Relaxed structures from a DFT study of Bi on Ge's site at the 30° Shockley partial in Ge (Fd-3m)

They can include metastable forms and reference structures, such as a clean host or a free molecule. Learned potentials proposed many of the starting structures, and made any amorphous part.

The defect in the dipole's cell (BiGe575, net moment 1 μB), relaxed in r2SCAN:
576
Lattice="21.4749 -19.7064 0.976 20.3655 19.7064 -0.8394 0 0 16.0607" pbc="T T T"
Ge 12.51 6.918 -0.275
Ge 12.527 9.396 -0.318
Ge 28.771 10.254 -0.282
Ge 17.226 6.142 -0.159
Ge 26.491 6.967 -0.195
Ge 26.471 9.415 -0.2
Ge 14.861 10.225 -0.202
Ge 14.892 12.695 -0.172
Ge 21.94 2.86 -0.058
Ge 17.278 3.684 -0.094
Ge 24.242 3.688 -0.087
Ge 24.187 6.141 -0.139
Ge 19.547 6.958 -0.133
Ge 19.529 9.416 -0.143
Ge 21.847 10.234 -0.142
Ge 21.857 12.692 -0.108
Ge 17.232 13.513 -0.111
Ge 24.171 13.515 -0.14
Ge 24.21 15.971 -0.069
Ge 17.326 15.974 -0.006
Ge 19.653 16.81 0.002
Ge 15.198 0.402 0.072
Ge 22.04 0.405 0.055
Ge 12.934 -0.432 0.154
Ge 12.968 -2.902 0.285
Ge 26.871 -2.865 0.256
Ge 29.327 -6.957 0.427
Ge 10.747 -6.302 0.459
Ge 31.663 -6.102 0.541
Ge 10.741 -3.897 0.459
Ge 31.689 -3.603 0.479
Ge 8.411 -7.022 0.584
Ge 6.146 -2.896 0.706
Ge 34.059 -2.827 0.909
Ge 6.204 -0.412 0.881
Ge 3.949 0.427 0.98
Ge 41.305 -0.424 1.12
Ge 39.022 0.422 1.183
Ge 4.233 2.885 1.203
Ge 6.602 3.684 1.281
Ge 34.274 -0.375 1.354
Ge 6.648 6.151 1.369
Ge 34.563 3.779 1.501
Ge 34.583 6.216 1.542
Ge 8.997 6.934 1.582
Ge 11.35 10.261 1.648
Ge 32.259 3.004 1.713
Ge 29.957 7.012 1.667
Ge 29.943 9.45 1.693
Ge 9.601 -0.655 1.794
Ge 11.437 2.805 1.755
Ge 13.757 3.661 1.838
Ge 13.717 6.124 1.756
Ge 27.663 6.164 1.8
Ge 16.043 6.953 1.835
Ge 16.036 9.417 1.819
Ge 25.313 10.232 1.817
Ge 25.315 12.68 1.846
Ge 18.457 2.861 1.937
Ge 25.415 2.869 1.919
Ge 20.768 3.681 1.938
Ge 27.705 3.712 1.852
Ge 20.713 6.137 1.883
Ge 23.024 6.957 1.869
Ge 23.004 9.41 1.86
Ge 18.364 10.233 1.864
Ge 18.382 12.694 1.899
Ge 20.708 13.517 1.912
Ge 30.093 -0.388 1.999
Ge 25.546 0.412 2.005
Ge 20.773 15.975 1.998
Ge 23.09 16.807 1.969
Ge 16.284 -0.423 2.132
Ge 23.247 -0.416 2.051
Ge 11.75 0.379 2.136
Ge 18.582 0.407 2.087
Ge 18.77 -16.812 2.197
Ge 21.091 -15.984 2.174
Ge 21.139 -13.526 2.248
Ge 21.058 -3.691 2.202
Ge 16.415 -2.878 2.22
Ge 23.368 -2.871 2.204
Ge 16.526 -12.684 2.307
Ge 23.465 -12.709 2.263
Ge 16.524 -10.235 2.332
Ge 23.479 -10.247 2.293
Ge 18.835 -9.419 2.291
Ge 25.809 -9.434 2.341
Ge 18.81 -6.965 2.277
Ge 25.796 -6.97 2.318
Ge 14.171 -6.166 2.345
Ge 21.122 -6.147 2.264
Ge 14.124 -3.712 2.29
Ge 28.082 -3.68 2.301
Ge 28.124 -6.146 2.402
Ge 9.584 -3.011 2.434
Ge 30.404 -2.817 2.39
Ge 32.243 0.647 2.351
Ge 30.495 -10.285 2.513
Ge 11.895 -9.459 2.455
Ge 11.881 -7.021 2.479
Ge 32.848 -6.958 2.585
Ge 7.257 -6.218 2.613
Ge 7.282 -3.78 2.657
Ge 35.196 -6.166 2.795
Ge 7.58 0.373 2.803
Ge 35.251 -3.698 2.897
Ge 37.621 -2.895 2.966
Ge 2.837 -0.426 2.983
Ge 0.554 0.418 3.046
Ge 37.9 -0.435 3.18
Ge 35.643 0.405 3.28
Ge 7.802 2.822 3.269
Ge 35.7 2.89 3.451
Ge 10.178 6.075 3.626
Ge 33.427 7.017 3.568
Ge 10.174 3.579 3.688
Ge 31.097 3.889 3.686
Ge 31.091 6.295 3.688
Ge 12.513 6.932 3.731
Ge 12.518 9.418 3.686
Ge 28.789 10.237 3.732
Ge 26.499 6.981 3.813
Ge 26.476 9.428 3.812
Ge 14.855 10.238 3.811
Ge 14.877 12.711 3.843
Ge 14.953 2.845 3.886
Ge 28.866 2.898 3.852
Ge 17.273 3.676 3.925
Ge 24.247 3.687 3.923
Ge 17.221 6.135 3.858
Ge 24.197 6.143 3.872
Ge 19.542 6.953 3.884
Ge 19.53 9.412 3.871
Ge 21.849 10.234 3.873
Ge 21.865 12.692 3.904
Ge 17.218 13.518 3.909
Ge 24.183 13.515 3.873
Ge 24.24 15.973 3.941
Ge 28.899 0.427 3.975
Ge 21.946 2.864 3.954
Ge 17.273 15.98 4
Ge 19.613 16.808 4.013
Ge 19.789 -0.414 4.082
Ge 26.635 -0.411 4.064
Ge 15.075 0.395 4.122
Ge 22.085 0.41 4.054
Ge 22.222 -16.816 4.174
Ge 17.636 -15.977 4.228
Ge 24.562 -15.988 4.195
Ge 17.584 -3.697 4.226
Ge 24.55 -3.696 4.231
Ge 19.881 -2.869 4.194
Ge 12.767 -0.459 4.233
Ge 17.671 -13.521 4.294
Ge 24.619 -13.527 4.274
Ge 19.986 -12.701 4.265
Ge 26.959 -12.717 4.341
Ge 19.991 -10.243 4.294
Ge 15.365 -9.42 4.349
Ge 22.311 -9.427 4.297
Ge 15.343 -6.972 4.341
Ge 22.288 -6.969 4.281
Ge 24.609 -6.154 4.307
Ge 17.648 -6.15 4.285
Ge 12.971 -2.905 4.309
Ge 26.864 -2.861 4.265
Ge 13.066 -10.26 4.432
Ge 26.985 -10.247 4.363
Ge 29.334 -6.951 4.436
Ge 29.325 -9.435 4.489
Ge 10.7 -6.172 4.484
Ge 31.672 -6.094 4.546
Ge 10.684 -3.71 4.492
Ge 31.688 -3.598 4.458
Ge 8.408 -7.022 4.601
Ge 6.195 -2.926 4.712
Ge 6.404 -0.46 4.825
Ge 34.078 -2.856 4.9
Ge 4.104 0.408 4.943
Ge 32.311 0.641 4.917
Ge 41.232 -0.425 5.177
Ge 4.257 2.876 5.206
Ge 34.448 -0.42 5.258
Ge 38.946 0.416 5.252
Ge 6.618 3.676 5.276
Ge 6.657 6.146 5.372
Ge 34.584 3.781 5.477
Ge 34.591 6.217 5.548
Ge 32.29 2.993 5.593
Ge 9.003 6.934 5.591
Ge 29.952 7.02 5.735
Ge 29.943 9.456 5.737
Ge 11.346 10.266 5.663
Ge 11.405 2.788 5.784
Ge 27.691 3.728 5.844
Ge 13.706 6.113 5.767
Ge 27.654 6.175 5.814
Ge 16.035 6.947 5.848
Ge 16.031 9.414 5.827
Ge 25.313 10.227 5.835
Ge 30.256 -0.355 5.902
Ge 18.463 2.861 5.95
Ge 25.406 2.874 5.939
Ge 13.74 3.643 5.853
Ge 20.716 6.137 5.896
Ge 23.028 6.955 5.881
Ge 23.004 9.409 5.875
Ge 18.362 10.229 5.875
Ge 18.384 12.69 5.906
Ge 25.31 12.674 5.869
Ge 20.711 13.515 5.92
Ge 20.772 3.682 5.952
Ge 20.776 15.974 5.99
Ge 23.098 16.808 5.966
Ge 16.324 -0.425 6.098
Ge 23.213 -0.415 6.095
Ge 18.612 0.408 6.069
Ge 25.501 0.418 6.063
Ge 18.754 -16.816 6.219
Ge 21.079 -15.984 6.196
Ge 21.045 -3.693 6.211
Ge 16.423 -2.879 6.229
Ge 23.347 -2.87 6.206
Ge 21.132 -13.525 6.266
Ge 16.53 -12.681 6.315
Ge 23.459 -12.704 6.281
Ge 16.524 -10.233 6.345
Ge 23.478 -10.243 6.308
Ge 18.835 -9.419 6.307
Ge 18.807 -6.966 6.296
Ge 25.8 -6.962 6.33
Ge 21.118 -6.148 6.281
Ge 14.133 -3.715 6.312
Ge 28.089 -3.662 6.307
Ge 11.575 0.354 6.258
Ge 11.895 -9.459 6.443
Ge 25.809 -9.428 6.357
Ge 11.886 -7.024 6.443
Ge 14.178 -6.168 6.354
Ge 28.132 -6.133 6.406
Ge 30.421 -2.793 6.363
Ge 30.495 -10.286 6.525
Ge 32.838 -6.95 6.602
Ge 7.25 -6.224 6.634
Ge 9.552 -3.001 6.585
Ge 7.26 -3.788 6.708
Ge 35.183 -6.159 6.821
Ge 35.224 -3.689 6.932
Ge 2.904 -0.424 6.936
Ge 7.393 0.41 6.928
Ge 37.589 -2.886 6.993
Ge 0.619 0.418 7.011
Ge 37.745 -0.415 7.245
Ge 9.53 -0.649 7.259
Ge 7.765 2.843 7.303
Ge 35.443 0.453 7.357
Ge 35.654 2.919 7.473
Ge 10.167 6.077 7.644
Ge 33.431 7.019 7.578
Ge 10.154 3.584 7.709
Ge 31.154 3.704 7.684
Ge 31.14 6.167 7.694
Ge 12.509 6.921 7.742
Ge 12.522 9.401 7.689
Ge 28.772 10.254 7.75
Ge 28.852 2.933 7.843
Ge 26.492 6.967 7.835
Ge 26.472 9.415 7.831
Ge 14.856 10.231 7.823
Ge 29.038 0.499 7.894
Ge 14.966 2.849 7.897
Ge 17.279 3.684 7.936
Ge 24.241 3.689 7.942
Ge 17.226 6.142 7.87
Ge 24.188 6.142 7.891
Ge 19.547 6.958 7.897
Ge 19.528 9.416 7.886
Ge 21.848 10.234 7.888
Ge 14.883 12.704 7.851
Ge 21.857 12.692 7.92
Ge 17.226 13.516 7.915
Ge 24.171 13.514 7.89
Ge 26.748 -0.401 8.039
Ge 21.94 2.861 7.973
Ge 17.308 15.977 7.989
Ge 24.21 15.971 7.96
Ge 19.642 16.808 8.012
Ge 19.742 -0.418 8.112
Ge 15.2 0.401 8.102
Ge 22.039 0.406 8.085
Ge 22.237 -16.817 8.179
Ge 17.614 -15.981 8.246
Ge 24.574 -15.991 8.198
Ge 17.582 -3.695 8.247
Ge 24.522 -3.691 8.226
Ge 19.882 -2.872 8.214
Ge 26.829 -2.859 8.244
Ge 12.935 -0.432 8.185
Ge 17.659 -13.523 8.311
Ge 24.625 -13.53 8.281
Ge 19.978 -12.704 8.282
Ge 26.965 -12.727 8.35
Ge 19.989 -10.246 8.309
Ge 22.309 -9.428 8.312
Ge 22.291 -6.969 8.294
Ge 24.612 -6.151 8.318
Ge 17.638 -6.149 8.303
Ge 12.97 -2.902 8.318
Ge 26.983 -10.255 8.375
Ge 13.05 -10.241 8.446
Ge 15.36 -9.427 8.365
Ge 15.333 -6.977 8.359
Ge 29.324 -6.956 8.444
Ge 31.664 -3.588 8.438
Ge 29.322 -9.441 8.502
Ge 10.748 -6.302 8.491
Ge 10.743 -3.896 8.492
Ge 8.412 -7.022 8.616
Ge 31.654 -6.09 8.565
Ge 6.146 -2.897 8.735
Ge 34.037 -2.827 8.944
Ge 6.205 -0.412 8.91
Ge 3.949 0.426 9.009
Ge 41.301 -0.426 9.143
Ge 39.019 0.421 9.203
Ge 4.232 2.883 9.232
Ge 6.601 3.682 9.31
Ge 34.271 -0.377 9.383
Ge 6.645 6.148 9.398
Ge 34.559 3.779 9.521
Ge 34.581 6.216 9.567
Ge 8.995 6.931 9.61
Ge 32.256 3.001 9.744
Ge 29.958 7.011 9.7
Ge 29.944 9.45 9.725
Ge 11.355 10.235 9.666
Ge 9.601 -0.655 9.826
Ge 11.435 2.806 9.785
Ge 13.715 6.128 9.78
Ge 27.664 6.163 9.83
Ge 16.033 9.418 9.844
Ge 25.314 10.229 9.849
Ge 25.414 2.872 9.948
Ge 13.756 3.664 9.865
Ge 27.706 3.711 9.879
Ge 20.713 6.137 9.914
Ge 16.042 6.954 9.862
Ge 23.025 6.956 9.901
Ge 23.003 9.41 9.891
Ge 18.361 10.236 9.891
Ge 18.381 12.697 9.924
Ge 25.315 12.678 9.877
Ge 20.706 13.518 9.939
Ge 30.051 -0.304 9.983
Ge 25.543 0.416 10.033
Ge 18.458 2.861 9.968
Ge 20.769 3.68 9.97
Ge 20.762 15.976 10.017
Ge 23.083 16.807 9.993
Ge 23.246 -0.416 10.081
Ge 18.585 0.407 10.118
Ge 18.768 -16.813 10.221
Ge 21.089 -15.986 10.201
Ge 21.059 -3.691 10.232
Ge 23.368 -2.871 10.23
Ge 30.218 -2.725 10.188
Ge 16.286 -0.422 10.163
Ge 11.75 0.38 10.166
Ge 21.136 -13.528 10.276
Ge 16.525 -12.685 10.336
Ge 23.462 -12.712 10.292
Ge 23.474 -10.251 10.321
Ge 18.835 -9.42 10.321
Ge 18.811 -6.966 10.307
Ge 25.788 -6.976 10.347
Ge 21.123 -6.147 10.294
Ge 14.128 -3.712 10.322
Ge 27.983 -3.692 10.29
Ge 16.419 -2.877 10.253
Ge 16.524 -10.236 10.361
Ge 25.802 -9.44 10.369
Ge 14.172 -6.165 10.377
Ge 28.118 -6.158 10.418
Ge 32.24 0.638 10.376
Ge 30.491 -10.291 10.539
Ge 11.896 -9.459 10.486
Ge 11.882 -7.021 10.511
Ge 9.584 -3.011 10.465
Ge 32.859 -6.992 10.587
Ge 7.257 -6.218 10.643
Ge 7.28 -3.78 10.688
Ge 35.2 -6.167 10.832
Ge 7.579 0.372 10.834
Ge 35.298 -3.695 10.903
Ge 37.653 -2.89 10.982
Ge 2.833 -0.427 11.011
Ge 0.549 0.415 11.072
Ge 37.905 -0.429 11.206
Ge 35.657 0.434 11.289
Ge 7.8 2.82 11.3
Ge 35.706 2.91 11.471
Ge 33.43 7.015 11.597
Ge 10.171 3.578 11.719
Ge 31.101 3.885 11.72
Ge 10.176 6.074 11.656
Ge 31.094 6.292 11.72
Ge 12.521 9.41 11.716
Ge 12.513 6.927 11.761
Ge 26.503 6.973 11.848
Ge 26.477 9.422 11.845
Ge 14.857 10.232 11.842
Ge 28.789 10.237 11.764
Ge 14.95 2.849 11.917
Ge 28.865 2.904 11.886
Ge 17.219 6.136 11.887
Ge 24.198 6.141 11.905
Ge 19.541 6.955 11.913
Ge 19.527 9.414 11.9
Ge 21.847 10.235 11.902
Ge 14.887 12.704 11.872
Ge 21.863 12.694 11.933
Ge 17.225 13.519 11.939
Ge 24.181 13.515 11.903
Ge 28.895 0.436 12.011
Ge 21.948 2.862 11.986
Ge 17.272 3.676 11.954
Ge 24.25 3.686 11.956
Ge 17.286 15.981 12.03
Ge 24.231 15.973 11.969
Ge 19.62 16.808 12.044
Ge 19.792 -0.415 12.115
Ge 26.632 -0.406 12.094
Ge 22.089 0.408 12.088
Ge 22.217 -16.821 12.201
Ge 24.556 -15.995 12.225
Ge 19.891 -2.87 12.229
Ge 15.074 0.398 12.152
Ge 17.644 -15.971 12.255
Ge 17.674 -13.516 12.323
Ge 24.611 -13.537 12.303
Ge 19.989 -12.699 12.295
Ge 19.992 -10.242 12.325
Ge 22.312 -9.427 12.327
Ge 22.289 -6.969 12.311
Ge 24.61 -6.155 12.339
Ge 17.649 -6.15 12.316
Ge 17.591 -3.697 12.26
Ge 24.545 -3.697 12.264
Ge 12.971 -2.904 12.339
Ge 26.855 -2.856 12.297
Ge 12.766 -0.458 12.264
Ge 26.949 -12.734 12.371
Ge 26.967 -10.269 12.392
Ge 15.367 -9.421 12.379
Ge 15.345 -6.972 12.371
Bi 31.748 -3.586 12.386
Ge 13.068 -10.262 12.462
Ge 29.305 -9.474 12.52
Ge 29.291 -6.999 12.468
Ge 10.7 -6.173 12.515
Ge 10.683 -3.711 12.523
Ge 8.407 -7.022 12.632
Ge 31.665 -6.317 12.6
Ge 6.189 -2.926 12.741
Ge 6.401 -0.461 12.855
Ge 32.321 0.619 12.942
Ge 34.349 -2.783 12.99
Ge 4.1 0.405 12.973
Ge 41.233 -0.426 13.207
Ge 4.254 2.874 13.236
Ge 34.509 -0.352 13.3
Ge 38.949 0.419 13.281
Ge 6.615 3.673 13.307
Ge 6.654 6.142 13.403
Ge 34.589 3.777 13.51
Ge 32.294 2.979 13.623
Ge 34.591 6.215 13.579
Ge 9.001 6.926 13.624
Ge 11.356 10.227 13.71
Ge 11.403 2.789 13.815
Ge 13.703 6.116 13.803
Ge 29.952 7.018 13.766
Ge 29.943 9.454 13.767
Ge 30.254 -0.344 13.946
Ge 13.737 3.646 13.886
Ge 27.699 3.714 13.891
Ge 20.715 6.137 13.926
Ge 27.658 6.165 13.852
Ge 16.035 6.945 13.879
Ge 23.027 6.955 13.911
Ge 16.032 9.411 13.86
Ge 23.002 9.409 13.904
Ge 18.362 10.229 13.906
Ge 25.312 10.226 13.865
Ge 18.387 12.691 13.939
Ge 25.309 12.675 13.898
Ge 18.463 2.862 13.98
Ge 25.41 2.871 13.974
Ge 20.772 3.682 13.982
Ge 20.712 13.516 13.952
Ge 20.773 15.975 14.028
Ge 23.095 16.809 14
Ge 16.324 -0.424 14.128
Ge 23.22 -0.418 14.131
Ge 18.612 0.408 14.1
Ge 25.51 0.414 14.103
Ge 18.755 -16.813 14.249
Ge 21.08 -15.985 14.226
Ge 21.132 -13.525 14.297
Ge 16.532 -12.682 14.346
Ge 23.458 -12.706 14.312
Ge 23.477 -10.244 14.34
Ge 18.837 -9.418 14.338
Ge 18.809 -6.965 14.327
Ge 21.121 -6.148 14.313
Ge 14.133 -3.715 14.342
Ge 21.057 -3.692 14.25
Ge 28.071 -3.674 14.345
Ge 16.424 -2.879 14.259
Ge 23.365 -2.872 14.252
Ge 11.574 0.354 14.289
Ge 16.526 -10.233 14.376
Ge 25.807 -9.433 14.389
Ge 25.797 -6.966 14.363
Ge 14.178 -6.168 14.384
Ge 28.131 -6.146 14.448
Ge 11.896 -9.462 14.473
Ge 11.886 -7.027 14.473
Ge 30.367 -2.755 14.533
Ge 30.492 -10.296 14.56
Ge 9.549 -3 14.614
Ge 32.861 -7.003 14.672
Ge 7.248 -6.224 14.664
Ge 7.256 -3.788 14.737
Ge 35.202 -6.175 14.853
Ge 35.316 -3.708 15.023
Ge 2.903 -0.424 14.968
Ge 0.618 0.418 15.043
Ge 7.391 0.409 14.959
Ge 37.65 -2.885 15.051
Ge 9.528 -0.649 15.289
Ge 37.76 -0.411 15.282
Ge 7.764 2.842 15.334
Ge 35.469 0.482 15.414
Ge 35.667 2.94 15.514
Ge 33.432 7.015 15.61
Ge 10.153 3.583 15.742
Ge 31.157 3.7 15.714
Ge 10.168 6.075 15.678
Ge 31.141 6.163 15.723
Ge 14.965 2.849 15.928
Ge 28.863 2.91 15.896
Ge 29.064 0.466 15.973
Ge 19.742 -0.417 16.143
Ge 26.762 -0.41 16.078
Ge 22.236 -16.817 16.21
Ge 24.574 -15.991 16.229
Ge 19.883 -2.872 16.246
Ge 17.625 -15.972 16.28
Ge 17.665 -13.516 16.343
Ge 24.625 -13.53 16.312
Ge 19.983 -12.7 16.313
Ge 19.993 -10.242 16.341
Ge 22.313 -9.425 16.344
Ge 22.295 -6.966 16.326
Ge 17.638 -6.15 16.333
Ge 17.582 -3.695 16.277
Ge 24.552 -3.689 16.28
Ge 26.965 -12.727 16.381
Ge 26.985 -10.255 16.407
Ge 15.36 -9.428 16.396
Ge 15.332 -6.978 16.389
Ge 24.616 -6.15 16.354
Ge 13.05 -10.245 16.477
Ge 29.323 -9.442 16.535
